Relaxed crystal structures

Ti5Ir (Cmmm), relaxed in r2SCAN+D4:
{"group": "Cmmm", "cell": {"a": 3.125, "b": 13.83, "c": 4.475}, "sites": [["Ti", "2a", 0, 0, 0], ["Ti", "4i", 0, 0.3328, 0], ["Ti", "4j", 0, 0.1598, 0.5], ["Ir", "2c", 0.5, 0, 0.5]]}

Ag13Cd3 (Amm2), relaxed in r2SCAN+D4:
{"group": "Amm2", "cell": {"a": 8.23, "b": 8.229, "c": 8.278}, "sites": [["Ag", "2a", 0, 0, 0], ["Ag", "2a", 0, 0, 0.495], ["Ag", "2b", 0.5, 0, 0.4955], ["Ag", "4c", 0.2488, 0, 0.25], ["Ag", "4d", 0, 0.2474, 0.2477], ["Ag", "4e", 0.5, 0.249, 0.7495], ["Ag", "8f", 0.2486, 0.2497, 0.9976], ["Cd", "2b", 0.5, 0, 0.0057], ["Cd", "4c", 0.2461, 0, 0.7444]]}

Ta8Al (I4/mmm), relaxed in r2SCAN+D4:
{"group": "I4/mmm", "cell": {"a": 9.68, "c": 3.41}, "sites": [["Ta", "8h", 0.3344, 0.3344, 0], ["Ta", "8i", 0.331, 0, 0], ["Al", "2a", 0, 0, 0]]}

Ta8Al (R-3), relaxed in r2SCAN+D4:
{"group": "R-3", "cell": {"a": 8.07, "c": 8.502}, "sites": [["Al", "3a", 0, 0, 0], ["Ta", "6c", 0, 0, 0.333], ["Ta", "18f", 0.3358, -0.0009, 0.1148]]}

HfAg3 (P4/nmm), relaxed in r2SCAN+D4:
{"group": "P4/nmm", "origin": 2, "cell": {"a": 3.038, "c": 15.916}, "sites": [["Hf", "2c", 0.25, 0.25, 0.067], ["Ag", "2c", 0.25, 0.25, 0.3224], ["Ag", "2c", 0.25, 0.25, 0.5594], ["Ag", "2c", 0.25, 0.25, 0.7978]]}

HfAg3 (P4/mmm), relaxed in r2SCAN+D4:
{"group": "P4/mmm", "cell": {"a": 2.987, "c": 8.113}, "sites": [["Hf", "1a", 0, 0, 0], ["Ag", "2h", 0.5, 0.5, 0.2595], ["Ag", "1b", 0, 0, 0.5]]}
